Relaxed structures from a DFT study of Cl on O's site in amorphous Ga-Zn oxide (Ga:Zn = 2:1)

They can include metastable forms and reference structures, such as a clean host or a free molecule. Learned potentials proposed many of the starting structures, and made any amorphous part.

A periodic cell (ClGa48O95Zn24, charge +1), relaxed in r2SCAN:
168
Lattice="12.7739 0 0 0 12.7739 0 0 0 12.7739" pbc="T T T"
Ga 8.933 1.638 0.117
Ga 0.795 4.638 0.132
O 7.05 4.886 0.33
Ga 4.654 11.673 0.34
O 2.811 11.577 0.381
Ga 3.576 5.534 0.556
Ga 9.124 11.469 0.582
Ga 4.205 8.507 0.685
Zn 3.491 2.86 1.004
O 10.77 7.969 0.995
Ga 1.946 10.031 1.009
O 0.064 10.07 1.034
O 12.703 0.954 1.126
O 9.859 0.27 1.238
Ga 11.465 6.311 1.244
Ga 7.057 9.025 1.205
Zn 1.683 0.131 1.304
O 2.171 4.48 1.436
O 7.876 2.42 1.489
O 7.728 10.715 1.489
Ga 6.514 3.771 1.747
O 12.584 3.901 1.722
Zn 8.329 5.918 1.697
O 3.024 1.3 1.785
O 10.083 5.125 1.779
O 5.353 12.34 1.875
O 8.205 7.805 2.055
O 5.566 8.361 2.068
O 3.017 8.937 2.22
Ga 11.307 0.74 2.287
O 4.217 5.878 2.344
O 5.051 2.982 2.43
O 10.369 10.239 2.443
Ga 9.79 8.524 2.516
O 12.671 6.499 2.581
O 1.34 11.456 2.685
Ga 11.065 3.871 2.765
Ga 12.301 10.671 2.76
O 7.032 5.148 2.95
Zn 4.513 1.061 2.968
Ga 8.54 1.77 3.122
O 10.383 2.186 3.052
Ga 1.053 4.589 3.057
Ga 6.59 11.844 3.127
Zn 3.009 7.201 3.198
Zn 6.027 6.91 3.409
O 11.538 12.227 3.543
O 8.206 12.756 3.479
Zn 4.033 4.331 3.567
Zn 4.589 9.463 3.599
Zn 9.655 11.497 3.816
O 2.288 3.42 3.89
O 10.257 7.462 4.011
Ga 12.146 7.453 4.041
O 12.68 9.281 3.986
O 6.283 10.296 3.996
O 1.841 6.001 4.103
Ga 2.149 11.879 4.248
O 12.064 4.257 4.281
O 5.614 0.274 4.428
O 7.779 2.562 4.552
O 4.441 7.587 4.594
Zn 7.121 4.361 4.747
O 3.437 10.641 4.711
O 2.886 0.707 4.762
O 7.316 7.593 4.846
O 5.181 4.437 5.175
Ga 2.078 2.316 5.285
Ga 8.928 6.937 5.326
Zn 7.4 9.494 5.272
O 9.126 10.438 5.319
Zn 7.113 0.982 5.458
O 0.824 11.582 5.544
O 8.659 5.126 5.696
Ga 0.28 9.782 5.732
O 0.332 1.786 5.756
Ga 1.255 5.97 5.818
O 12.669 7.244 5.787
Ga 12.107 3.414 5.938
Zn 4.403 0.259 6.01
Ga 4.298 7.17 6.349
Ga 12.771 0.136 6.491
Ga 4.901 3.269 6.53
O 0.913 4.308 6.468
Ga 3.322 10.248 6.483
O 10.436 2.816 6.593
O 8.316 0.157 6.713
O 3.163 2.734 6.747
O 1.753 9.289 6.697
Ga 10.198 10.903 6.712
O 10.97 12.618 6.675
O 11.632 9.793 6.825
O 5.697 1.567 6.88
O 2.599 6.602 6.942
O 9.478 7.818 6.87
Ga 9.726 1.191 7.239
Ga 9.204 4.246 7.229
O 4.244 8.87 7.217
Zn 11.397 7.862 7.343
O 3.486 11.864 7.345
O 6.913 9.717 7.369
Cl 11.206 5.341 7.588
O 5.606 6.828 7.689
O 5.985 3.882 7.877
Zn 2.113 3.822 8.001
Ga 1.885 8.018 8.05
Ga 8.485 8.835 8.001
Zn 7.553 11.633 7.978
O 8.453 2.653 8.243
O 9.251 10.509 8.305
O 0.544 12.694 8.278
Ga 5.708 8.621 8.364
Ga 6.559 2.062 8.533
O 8.334 5.353 8.551
Ga 6.48 5.476 8.566
O 0.117 8.088 8.652
Ga 2.27 11.99 8.754
O 0.639 2.865 8.858
O 10.302 0.969 9.088
O 6.935 0.268 9.179
O 7.634 7.913 9.357
O 3.08 4.572 9.508
O 2.01 10.328 9.455
Ga 11.83 12.746 9.509
O 2.719 7.573 9.61
O 10.437 7.549 9.654
Ga 9.518 2.479 9.82
Ga 8.936 6.59 9.835
Zn 0.163 9.856 9.773
O 11.457 11.027 9.814
O 2.789 0.527 9.916
O 0.385 5.695 9.92
Ga 12.536 3.968 9.964
O 5.103 9.202 9.981
Zn 1.343 1.674 10.148
O 5.537 2.408 10.059
O 10.745 3.779 10.152
Ga 12.142 7.216 10.213
Ga 2.243 5.974 10.338
Zn 9.665 10.533 10.35
Zn 4.506 0.91 10.445
O 6.229 5.264 10.45
Zn 4.541 3.966 10.597
Zn 3.175 9.207 10.622
O 7.642 10.68 10.583
Ga 7.073 12.424 10.907
O 12.573 0.769 10.973
O 8.278 2.64 11.215
Ga 6.436 9.439 11.199
O 12.508 8.627 11.322
Ga 7.553 4.315 11.399
O 8.93 5.569 11.374
O 5.388 12.52 11.638
O 0.505 3.231 11.673
Zn 10.437 4.48 12.038
O 8.409 0.043 12.074
O 2.064 5.815 12.13
Zn 6.278 6.534 12.11
O 7.248 8.189 12.265
O 10.116 10.371 12.26
Ga 12.184 1.856 12.399
O 11.981 5.638 12.399
O 2.684 8.977 12.433
O 4.328 3.994 12.519
O 4.502 6.942 12.521
O 10.526 2.601 12.683
Ga 11.548 9.3 12.718
O 5.346 9.95 12.739

A periodic cell (ClGa48O95Zn24, charge +1), relaxed in HSE06:
168
Lattice="12.7739 0 0 0 12.7739 0 0 0 12.7739" pbc="T T T"
Ga 8.93 1.639 0.109
Ga 0.791 4.637 0.138
O 7.053 4.879 0.319
Ga 4.657 11.67 0.344
O 2.819 11.563 0.402
Ga 3.572 5.528 0.55
Ga 9.112 11.475 0.558
Ga 4.213 8.504 0.687
Zn 3.476 2.873 1.016
O 10.782 7.96 0.998
Ga 1.955 10.016 1.005
O 0.077 10.059 1.046
O 12.698 0.953 1.12
O 9.853 0.266 1.225
Ga 7.069 9.011 1.199
Zn 1.682 0.123 1.321
Ga 11.469 6.302 1.261
O 2.166 4.473 1.433
O 7.875 2.415 1.481
O 7.749 10.69 1.472
Ga 6.519 3.769 1.733
O 12.589 3.906 1.736
Zn 8.336 5.905 1.698
O 3.042 1.284 1.759
O 10.091 5.125 1.807
O 5.38 12.339 1.863
O 8.218 7.794 2.04
O 5.577 8.36 2.064
O 3.027 8.932 2.216
Ga 11.302 0.728 2.272
O 4.204 5.871 2.336
O 5.057 2.984 2.413
Ga 9.797 8.509 2.513
O 10.391 10.211 2.466
O 12.666 6.504 2.595
O 1.335 11.46 2.702
Ga 11.072 3.862 2.773
Ga 12.309 10.662 2.77
Zn 4.537 1.064 2.935
O 7.027 5.143 2.937
O 10.384 2.178 3.03
Ga 8.547 1.755 3.104
Ga 1.058 4.58 3.061
Ga 6.581 11.852 3.146
Zn 3.015 7.189 3.2
Zn 6.038 6.92 3.41
O 11.533 12.222 3.525
O 8.205 12.747 3.462
Zn 4.045 4.326 3.564
Zn 4.581 9.461 3.606
Zn 9.654 11.483 3.805
O 2.291 3.417 3.894
O 10.261 7.463 4.016
Ga 12.146 7.46 4.048
O 12.696 9.28 4.002
O 6.274 10.301 3.997
O 1.833 5.994 4.103
O 12.068 4.238 4.286
Ga 2.143 11.877 4.262
O 5.614 0.28 4.427
O 7.797 2.553 4.531
O 4.442 7.581 4.599
Zn 7.138 4.348 4.728
O 3.424 10.639 4.728
O 2.876 0.703 4.774
O 7.332 7.599 4.837
O 5.2 4.407 5.163
Ga 2.079 2.314 5.286
Ga 8.933 6.935 5.326
Zn 7.399 9.5 5.269
O 9.119 10.459 5.33
Zn 7.112 1 5.455
O 0.818 11.588 5.555
O 8.662 5.128 5.696
Ga 0.285 9.791 5.742
O 0.339 1.79 5.772
Ga 1.252 5.965 5.814
O 12.668 7.235 5.789
Ga 12.11 3.412 5.944
Zn 4.396 0.269 6.011
Ga 4.29 7.192 6.356
Ga 12.769 0.142 6.5
Ga 4.905 3.271 6.531
O 0.903 4.317 6.481
Ga 3.317 10.255 6.498
O 10.44 2.822 6.601
O 8.315 0.18 6.719
O 3.166 2.752 6.737
O 1.749 9.302 6.721
Ga 10.2 10.905 6.715
O 10.97 12.619 6.681
O 11.625 9.791 6.81
O 5.696 1.573 6.88
O 2.591 6.62 6.93
O 9.473 7.822 6.865
Ga 9.732 1.197 7.24
Ga 9.205 4.251 7.227
O 4.258 8.884 7.212
Zn 11.393 7.862 7.329
O 6.916 9.717 7.371
O 3.477 11.868 7.353
Cl 11.201 5.338 7.596
O 5.596 6.832 7.689
O 5.978 3.885 7.879
Zn 2.115 3.817 8.006
Ga 1.863 8.008 8.048
Ga 8.484 8.838 7.995
Zn 7.563 11.642 7.972
O 8.45 2.664 8.245
O 9.25 10.507 8.303
O 0.539 12.703 8.283
Ga 5.716 8.622 8.365
Ga 6.558 2.062 8.532
O 8.327 5.359 8.538
Ga 6.477 5.479 8.557
O 0.104 8.096 8.652
Ga 2.265 12.003 8.761
O 0.649 2.876 8.878
O 10.305 0.982 9.084
O 6.928 0.266 9.182
O 7.633 7.909 9.34
O 3.073 4.591 9.512
O 2.002 10.356 9.48
Ga 11.825 12.755 9.508
O 2.693 7.577 9.607
O 10.425 7.548 9.654
Ga 9.518 2.488 9.814
Ga 8.929 6.589 9.823
Zn 0.161 9.867 9.79
O 11.453 11.041 9.809
O 2.789 0.543 9.91
O 0.371 5.706 9.939
O 5.526 2.403 10.044
Ga 12.539 3.976 9.971
O 5.11 9.196 9.979
O 10.752 3.775 10.148
Zn 1.337 1.675 10.166
Ga 12.13 7.231 10.202
Ga 2.231 5.981 10.346
Zn 4.512 0.897 10.446
O 6.236 5.259 10.44
Zn 9.671 10.524 10.356
Zn 4.54 3.968 10.589
Zn 3.173 9.21 10.614
O 7.642 10.677 10.599
Ga 7.069 12.418 10.905
O 12.562 0.774 10.973
O 8.282 2.647 11.207
Ga 6.427 9.445 11.207
O 12.488 8.63 11.322
Ga 7.556 4.317 11.39
O 8.93 5.563 11.356
O 5.389 12.509 11.638
O 0.497 3.232 11.681
Zn 10.443 4.48 12.024
O 8.402 0.05 12.067
O 2.059 5.81 12.135
Zn 6.265 6.526 12.099
O 7.23 8.184 12.258
O 10.132 10.377 12.268
Ga 12.177 1.856 12.399
O 11.979 5.625 12.424
O 2.696 8.974 12.433
O 4.316 3.995 12.511
O 4.498 6.939 12.531
O 10.52 2.595 12.669
Ga 11.552 9.298 12.734
O 5.343 9.95 12.74

A periodic cell (Ga48O96Zn24), relaxed in r2SCAN:
168
Lattice="12.7739 0 0 0 12.7739 0 0 0 12.7739" pbc="T T T"
Ga 8.976 1.664 0.109
Ga 0.865 4.561 0.122
O 7.101 4.914 0.336
O 2.796 11.587 0.43
Ga 4.635 11.702 0.362
Ga 3.591 5.569 0.561
Ga 9.085 11.489 0.562
Ga 4.219 8.536 0.725
Zn 3.449 2.902 1.004
O 10.791 7.896 0.983
O 0.056 10.025 1.079
Ga 1.94 10.038 1.063
O 12.664 0.838 1.208
Ga 7.098 9.008 1.247
O 9.833 0.269 1.253
Ga 11.509 6.231 1.252
Zn 1.678 0.14 1.369
O 7.89 2.426 1.48
O 2.196 4.59 1.484
O 7.732 10.708 1.5
Ga 6.525 3.775 1.739
Zn 8.372 5.886 1.717
O 3.014 1.334 1.794
O 12.608 3.905 1.79
O 10.116 5.115 1.86
O 5.355 12.368 1.889
O 8.231 7.776 2.076
O 5.587 8.393 2.1
O 3.039 8.958 2.268
Ga 11.267 0.688 2.351
O 5.049 3.004 2.426
O 4.255 5.916 2.385
Ga 9.841 8.453 2.52
O 10.389 10.172 2.479
O 12.695 6.502 2.603
O 1.332 11.417 2.727
Ga 11.089 3.85 2.835
Ga 12.294 10.62 2.815
Zn 4.495 1.099 2.978
O 7.046 5.136 2.956
Ga 8.527 1.756 3.122
O 10.371 2.167 3.074
Ga 1.045 4.673 3.087
Zn 3.026 7.215 3.244
Ga 6.544 11.877 3.187
Zn 6.018 6.889 3.4
O 8.19 12.74 3.499
Zn 4.057 4.341 3.58
Zn 4.579 9.485 3.649
O 11.498 12.168 3.595
Zn 9.611 11.435 3.826
O 2.287 3.495 3.922
O 10.293 7.429 4.029
O 6.271 10.318 4.045
Ga 12.179 7.394 4.116
O 12.7 9.234 4.061
O 1.811 6.087 4.167
O 12.051 4.306 4.348
Ga 2.123 11.882 4.293
O 5.554 0.301 4.453
O 7.699 2.543 4.512
O 4.466 7.621 4.63
O 2.808 0.741 4.769
Zn 7.17 4.37 4.764
O 7.327 7.554 4.848
O 3.434 10.673 4.776
O 5.212 4.474 5.198
Ga 2 2.372 5.295
Ga 8.956 6.91 5.313
Zn 7.4 9.448 5.265
O 9.122 10.372 5.34
Zn 7.077 0.988 5.48
O 0.782 11.597 5.571
O 8.753 5.101 5.668
O 0.268 1.843 5.787
Ga 0.257 9.805 5.797
Ga 1.276 5.949 5.894
O 12.601 7.124 5.893
Ga 12.016 3.523 6.045
Zn 4.317 0.355 6.053
O 10.311 2.671 6.429
Ga 4.327 7.182 6.374
Ga 12.713 0.18 6.486
Ga 4.918 3.296 6.541
O 0.971 4.285 6.515
Ga 3.302 10.301 6.554
O 8.255 0.079 6.696
O 3.196 2.678 6.714
O 1.752 9.305 6.723
Ga 10.192 10.856 6.734
O 10.926 12.571 6.659
O 5.699 1.591 6.898
O 9.488 7.75 6.878
O 11.606 9.725 6.874
O 2.639 6.614 6.972
Ga 9.654 1.132 7.22
Ga 9.402 4.239 7.19
O 4.203 8.882 7.28
O 11.232 4.779 7.422
Zn 11.4 7.761 7.426
O 6.903 9.667 7.399
O 3.444 11.923 7.404
O 5.649 6.845 7.712
O 5.933 3.897 7.941
Zn 2.164 3.664 8.041
Ga 8.487 8.784 7.99
Zn 7.53 11.593 7.998
Ga 1.947 8.03 8.07
O 8.417 2.597 8.243
O 9.233 10.464 8.324
O 0.487 12.684 8.26
Ga 5.681 8.627 8.398
O 8.416 5.297 8.487
Ga 6.556 2.056 8.56
Ga 6.562 5.472 8.552
O 0.196 8.148 8.682
O 0.556 2.901 8.814
Ga 2.214 12.113 8.822
Ga 12.157 4.271 8.959
O 10.267 0.923 9.071
O 6.91 0.24 9.177
O 10.632 7.231 9.386
O 7.76 7.854 9.4
Ga 11.835 0.01 9.529
O 3.142 4.494 9.495
O 2.022 10.429 9.543
O 2.719 7.534 9.653
Ga 9.495 2.447 9.785
O 0.368 5.64 9.788
Ga 9.038 6.509 9.773
Zn 0.16 9.903 9.763
O 11.438 11.054 9.83
O 2.68 0.763 9.87
O 10.75 3.742 10.019
O 5.107 9.162 10.03
O 5.568 2.373 10.114
Ga 12.26 7.207 10.208
Zn 1.254 1.984 10.335
Ga 2.224 5.866 10.268
Zn 9.643 10.609 10.365
Zn 4.401 0.955 10.479
O 6.322 5.272 10.452
Zn 4.615 3.968 10.624
O 7.616 10.708 10.621
Zn 3.137 9.19 10.661
Ga 7.023 12.46 10.919
O 12.553 0.776 10.994
O 8.32 2.656 11.233
O 12.436 8.64 11.31
Ga 6.422 9.469 11.255
Ga 7.659 4.353 11.425
O 9.062 5.565 11.359
O 5.328 12.548 11.637
Zn 10.632 4.417 11.859
O 0.866 2.946 12.025
O 8.383 0.069 12.077
O 2.097 5.752 12.066
Zn 6.29 6.543 12.097
O 7.242 8.206 12.296
O 10.098 10.365 12.281
O 12.077 5.583 12.408
Ga 12.254 1.802 12.484
O 2.671 8.973 12.487
O 4.374 4.028 12.554
O 4.527 6.974 12.558
O 10.592 2.593 12.654
Ga 11.527 9.285 12.754
O 5.317 9.983 12.755

A periodic cell (Ga48O96Zn24), relaxed in HSE06:
168
Lattice="12.7739 0 0 0 12.7739 0 0 0 12.7739" pbc="T T T"
Ga 8.976 1.661 0.103
Ga 0.863 4.551 0.132
O 7.103 4.905 0.325
Ga 4.641 11.695 0.371
Ga 9.082 11.49 0.543
O 2.807 11.57 0.452
Ga 3.589 5.559 0.556
Ga 4.229 8.53 0.725
Zn 3.432 2.908 1.01
O 10.81 7.886 0.986
O 0.071 10.016 1.088
Ga 1.95 10.021 1.059
O 9.826 0.265 1.246
O 12.66 0.83 1.201
Ga 7.11 8.992 1.237
Ga 11.517 6.22 1.271
Zn 1.679 0.128 1.38
O 7.893 2.419 1.473
O 2.196 4.579 1.485
O 7.756 10.679 1.474
Ga 6.533 3.769 1.727
Zn 8.38 5.87 1.716
O 3.028 1.316 1.775
O 12.615 3.906 1.811
O 10.127 5.112 1.885
O 5.379 12.364 1.884
O 8.247 7.763 2.055
O 5.598 8.389 2.092
Ga 11.264 0.678 2.338
O 3.048 8.951 2.263
O 5.056 3.004 2.406
O 4.247 5.908 2.378
Ga 9.848 8.44 2.51
O 10.409 10.149 2.491
O 12.693 6.503 2.622
O 1.33 11.422 2.744
Ga 11.096 3.842 2.849
Ga 12.303 10.614 2.821
Zn 4.518 1.103 2.947
O 7.044 5.127 2.942
Ga 8.536 1.738 3.105
O 10.374 2.159 3.056
Ga 1.054 4.661 3.095
Zn 3.032 7.203 3.244
Ga 6.529 11.888 3.215
Zn 6.021 6.892 3.395
O 8.186 12.728 3.483
Zn 4.069 4.332 3.576
O 11.492 12.161 3.578
Zn 4.568 9.482 3.655
Zn 9.61 11.42 3.81
O 2.291 3.487 3.928
O 10.293 7.433 4.029
O 6.257 10.322 4.046
Ga 12.174 7.406 4.12
O 12.711 9.236 4.071
O 1.815 6.072 4.167
Ga 2.118 11.885 4.307
O 12.052 4.29 4.36
O 5.552 0.31 4.455
O 7.723 2.531 4.496
O 4.464 7.617 4.635
Zn 7.188 4.354 4.744
O 2.797 0.739 4.787
O 7.338 7.562 4.832
O 3.424 10.677 4.792
O 5.232 4.437 5.183
Ga 2.001 2.373 5.303
Ga 8.956 6.913 5.307
Zn 7.397 9.455 5.26
O 9.11 10.393 5.346
Zn 7.077 1.005 5.481
O 0.774 11.606 5.579
O 8.755 5.108 5.668
O 0.273 1.851 5.81
Ga 0.262 9.816 5.802
Ga 1.272 5.951 5.887
O 12.603 7.123 5.888
Zn 4.309 0.364 6.057
Ga 12.02 3.525 6.056
O 10.311 2.679 6.447
Ga 4.316 7.21 6.382
Ga 12.71 0.186 6.496
Ga 4.922 3.296 6.543
O 0.969 4.297 6.524
Ga 3.3 10.31 6.568
O 8.254 0.097 6.705
O 3.198 2.696 6.714
O 1.748 9.324 6.745
Ga 10.187 10.865 6.733
O 10.924 12.576 6.668
O 11.595 9.732 6.848
O 5.697 1.595 6.899
O 9.479 7.758 6.868
O 2.627 6.64 6.961
Ga 9.655 1.139 7.226
Ga 9.409 4.25 7.186
O 4.217 8.899 7.277
O 11.236 4.774 7.429
Zn 11.391 7.779 7.407
O 6.905 9.666 7.402
O 3.438 11.928 7.415
O 5.639 6.848 7.709
O 5.93 3.901 7.939
Zn 2.168 3.679 8.045
Ga 8.486 8.787 7.986
Zn 7.535 11.599 7.997
Ga 1.919 8.029 8.069
O 8.408 2.598 8.253
O 9.232 10.463 8.321
O 0.485 12.697 8.266
Ga 5.69 8.626 8.398
O 8.412 5.299 8.474
Ga 6.559 5.473 8.542
Ga 6.555 2.053 8.561
O 0.176 8.167 8.673
O 0.568 2.928 8.835
Ga 2.209 12.123 8.83
Ga 12.158 4.281 8.968
O 10.27 0.939 9.07
O 6.896 0.234 9.184
O 10.612 7.249 9.382
O 7.754 7.847 9.379
Ga 11.829 0.017 9.527
O 3.135 4.525 9.498
O 2.015 10.452 9.565
O 2.685 7.543 9.652
Ga 9.492 2.454 9.783
O 0.35 5.663 9.796
Ga 9.029 6.508 9.763
Zn 0.161 9.918 9.785
O 11.434 11.066 9.823
O 2.682 0.761 9.882
O 10.748 3.745 10.012
O 5.115 9.155 10.027
O 5.55 2.371 10.096
Ga 12.242 7.232 10.185
Zn 1.25 1.98 10.343
Ga 2.205 5.877 10.281
O 6.33 5.268 10.441
Zn 9.65 10.6 10.371
Zn 4.41 0.937 10.481
Zn 4.611 3.971 10.614
O 7.617 10.703 10.634
Zn 3.138 9.194 10.656
Ga 7.024 12.452 10.921
O 12.547 0.779 10.99
O 8.322 2.661 11.23
O 9.06 5.56 11.341
O 12.425 8.641 11.309
Ga 6.415 9.473 11.26
Ga 7.66 4.354 11.418
O 5.334 12.54 11.646
Zn 10.634 4.414 11.852
O 0.863 2.938 12.04
O 8.385 0.071 12.068
O 2.088 5.744 12.074
Zn 6.278 6.534 12.086
O 7.226 8.199 12.286
O 10.119 10.369 12.286
O 12.075 5.558 12.437
Ga 12.252 1.794 12.482
O 4.359 4.024 12.543
O 2.685 8.969 12.487
O 10.591 2.58 12.638
O 4.522 6.965 12.567
Ga 11.536 9.281 12.767
O 5.314 9.981 12.753

A periodic cell (ClGa48O95Zn24, charge -1), relaxed in r2SCAN:
168
Lattice="12.7739 0 0 0 12.7739 0 0 0 12.7739" pbc="T T T"
Ga 8.937 1.65 0.087
Ga 0.873 4.603 0.151
O 7.09 4.929 0.319
Ga 4.657 11.72 0.338
O 2.808 11.586 0.371
Ga 3.648 5.528 0.539
Ga 9.111 11.481 0.517
Ga 4.2 8.524 0.643
Zn 3.571 2.842 0.965
O 10.772 7.961 0.983
Ga 1.944 10.028 0.961
O 0.069 10.07 0.999
O 12.709 0.92 1.095
Ga 7.05 9.05 1.134
O 9.837 0.275 1.222
Ga 11.499 6.322 1.241
Zn 1.7 0.142 1.304
O 2.242 4.441 1.436
O 7.732 10.723 1.445
O 7.894 2.445 1.457
Zn 8.364 5.926 1.624
Ga 6.545 3.811 1.724
O 3.051 1.309 1.772
O 12.648 3.854 1.768
O 10.129 5.129 1.8
O 5.326 12.339 1.913
O 8.196 7.813 1.975
O 5.564 8.41 2.033
Ga 11.297 0.75 2.246
O 2.998 8.936 2.171
O 4.256 5.884 2.322
O 5.093 2.996 2.417
O 10.381 10.236 2.424
Ga 9.763 8.537 2.487
O 12.694 6.544 2.572
Ga 12.297 10.694 2.723
O 1.327 11.505 2.69
Ga 11.106 3.877 2.782
O 7.071 5.179 2.933
Zn 4.506 1.098 3.003
O 10.392 2.195 3.033
Ga 8.543 1.786 3.091
Ga 1.128 4.517 3.057
Zn 2.996 7.195 3.137
Ga 6.553 11.877 3.193
Zn 6.046 6.95 3.368
O 8.183 0.008 3.454
O 11.522 12.244 3.506
Zn 4.085 4.339 3.569
Zn 4.58 9.479 3.58
Zn 9.632 11.507 3.764
O 2.362 3.383 3.898
O 10.232 7.493 3.994
Ga 12.116 7.5 3.999
O 12.686 9.315 3.958
O 6.261 10.316 4.033
O 1.879 5.957 4.064
Ga 2.143 11.956 4.25
O 12.093 4.256 4.301
O 5.598 0.326 4.471
O 7.787 2.618 4.499
O 4.396 7.614 4.518
Zn 7.154 4.427 4.747
O 3.38 10.652 4.663
O 2.88 0.767 4.832
O 7.308 7.631 4.797
O 5.215 4.502 5.167
O 9.101 10.453 5.248
Ga 8.9 6.992 5.347
Ga 2.105 2.414 5.39
Zn 7.35 9.526 5.376
Zn 7.101 1.092 5.464
O 0.814 11.633 5.533
O 12.65 7.243 5.726
Ga 0.265 9.847 5.696
O 0.35 1.807 5.792
O 8.645 5.179 5.768
Ga 1.216 5.955 5.755
Ga 12.106 3.422 5.962
Zn 4.4 0.395 6.091
Ga 4.226 7.156 6.265
O 0.994 4.263 6.406
Ga 3.295 10.264 6.436
Ga 12.738 0.159 6.498
O 10.431 2.832 6.6
Ga 5.006 3.476 6.648
O 10.941 12.625 6.635
O 8.278 0.226 6.696
O 1.698 9.331 6.707
Ga 10.119 10.899 6.685
O 3.268 2.84 6.798
O 11.603 9.831 6.762
O 5.731 1.712 6.894
O 2.508 6.633 6.891
O 9.437 7.856 6.886
O 4.217 8.879 7.109
Ga 9.72 1.199 7.23
Zn 11.353 7.913 7.226
Ga 9.222 4.303 7.299
O 3.458 11.875 7.318
O 6.903 9.726 7.373
Cl 11.313 5.327 7.485
O 5.431 6.716 7.55
O 6.226 4.068 7.902
Zn 2.18 3.925 8.027
Ga 1.771 8.001 8.021
Zn 7.525 11.64 7.958
Ga 8.444 8.753 8.222
O 9.176 10.599 8.235
O 8.511 2.685 8.275
Ga 5.628 8.578 8.296
O 0.519 12.698 8.284
Ga 6.625 2.162 8.537
Ga 6.706 5.805 8.616
O 12.754 7.999 8.62
O 8.6 5.435 8.714
Ga 2.234 11.92 8.723
O 0.729 2.878 8.827
O 10.314 0.96 9.073
O 7.089 7.692 9.112
O 6.903 0.307 9.158
O 1.9 10.285 9.421
O 3.19 4.641 9.503
Ga 11.774 12.663 9.514
O 2.661 7.608 9.565
O 9.548 8.363 9.677
Zn 0.067 9.731 9.749
Ga 9.581 2.479 9.831
O 11.422 10.959 9.813
O 2.807 0.415 9.909
O 0.522 5.633 9.891
Ga 9.697 6.501 9.94
O 4.981 9.348 9.888
Zn 1.341 1.552 9.993
O 5.493 2.426 9.974
Ga 12.645 3.935 9.998
O 10.85 3.732 10.171
Ga 12.019 7.004 10.205
Zn 4.537 0.886 10.345
Ga 2.31 6.004 10.348
Zn 9.651 10.225 10.317
O 6.32 5.271 10.461
Zn 4.661 4.037 10.57
Zn 3.127 9.242 10.573
O 7.583 10.671 10.562
O 12.576 0.748 10.922
Ga 7.076 12.419 10.867
Ga 6.314 9.478 11.122
O 8.329 2.688 11.209
O 12.416 8.511 11.27
Ga 7.692 4.415 11.388
O 9.092 5.604 11.51
O 0.568 3.195 11.697
O 5.405 12.592 11.656
O 8.406 0.066 12.037
Zn 6.312 6.581 11.986
Zn 10.536 4.43 12.086
O 2.132 5.797 12.142
O 7.191 8.259 12.188
O 10.141 10.386 12.255
Ga 12.228 1.821 12.359
O 2.662 8.969 12.388
O 4.406 3.996 12.508
O 12.081 5.577 12.461
O 4.538 6.958 12.494
O 10.574 2.559 12.69
Ga 11.545 9.277 12.679
O 5.294 9.99 12.707
